Relaxed surfaces of Hf3B4Hg2 (P-3m1)

Miller indices refer to the conventional cell with roughly a = 3.2 Å, c = 14.2 Å. A slab's termination, or an adsorbate's site, needn't be the most stable one. Unless it was free, the lattice is the bulk crystal's, which may come from another functional.

A (20-27) slab (40 B, 30 Hf and 20 Hg atoms), relaxed in r2SCAN:
90
Lattice="3.1782 0 0 1.5891 34.0872 0 0 0 26.4689" pbc="T T F"
Hg 3.178 6.088 7.392
Hf 1.589 33.436 7.76
B 3.178 31.787 7.9
Hg 1.589 18.937 7.984
B 1.589 27.508 8.209
Hf 3.178 29.332 8.357
Hg 1.589 22.005 8.523
B 1.589 31.246 8.532
Hf 1.589 25.103 8.642
Hf 1.589 15.904 8.753
B 3.178 26.951 8.766
B 3.178 14.22 8.872
B 1.589 9.898 9.118
Hg 1.589 1.346 9.291
Hf 3.178 11.721 9.292
Hg 1.589 4.252 9.512
Hf 1.589 7.471 9.466
B 1.589 13.659 9.48
B 3.178 9.328 9.672
B 1.589 30.28 10.061
Hf 3.178 32.207 10.228
B 3.178 25.902 10.311
Hf 1.589 27.831 10.628
Hg 3.178 17.554 10.697
Hf 3.178 23.47 10.721
Hg 3.178 20.449 10.831
B 3.178 29.779 10.817
B 1.589 12.636 11
B 1.589 25.361 11.029
B 3.178 8.214 11.195
Hf 3.178 14.544 11.223
Hf 1.589 10.16 11.538
Hf 3.178 5.77 11.663
B 3.178 12.113 11.747
Hg 3.178 2.663 11.796
B 1.589 7.668 11.91
Hg 1.589 33.773 12.151
B 3.178 28.754 12.344
B 1.589 24.269 12.48
Hf 1.589 30.643 12.547
Hf 3.178 26.245 12.787
Hf 1.589 21.867 12.981
Hg 1.589 18.832 13.127
B 1.589 28.222 13.083
B 3.178 23.738 13.213
B 3.178 11.058 13.256
Hg 1.589 15.965 13.342
B 1.589 6.574 13.386
Hf 1.589 12.929 13.488
Hf 3.178 8.551 13.682
Hf 1.589 4.153 13.921
B 1.589 10.527 13.989
B 3.178 6.042 14.125
Hg 1.589 1.023 14.318
B 1.589 27.128 14.559
B 3.178 22.683 14.722
Hg 3.178 32.133 14.673
Hf 3.178 29.026 14.806
Hf 1.589 24.636 14.931
Hf 3.178 20.252 15.246
B 3.178 26.582 15.274
B 1.589 9.435 15.44
B 1.589 22.16 15.469
Hg 3.178 14.347 15.638
B 3.178 5.017 15.652
Hf 3.178 11.326 15.747
Hf 1.589 6.965 15.84
Hg 3.178 17.242 15.772
Hf 3.178 2.589 16.241
B 3.178 8.894 16.158
B 1.589 4.516 16.408
B 3.178 25.468 16.797
B 1.589 21.138 16.989
Hf 1.589 27.325 17.003
Hg 1.589 30.544 16.957
Hf 3.178 23.075 17.177
Hg 1.589 33.45 17.178
B 1.589 24.899 17.351
B 3.178 20.576 17.597
B 3.178 7.846 17.703
Hf 1.589 18.892 17.716
Hf 1.589 9.693 17.827
B 1.589 3.55 17.936
Hg 1.589 12.791 17.946
Hf 3.178 5.464 18.112
B 1.589 7.288 18.26
Hg 1.589 15.859 18.484
B 3.178 3.009 18.569
Hf 1.589 1.36 18.709
Hg 3.178 28.708 19.077
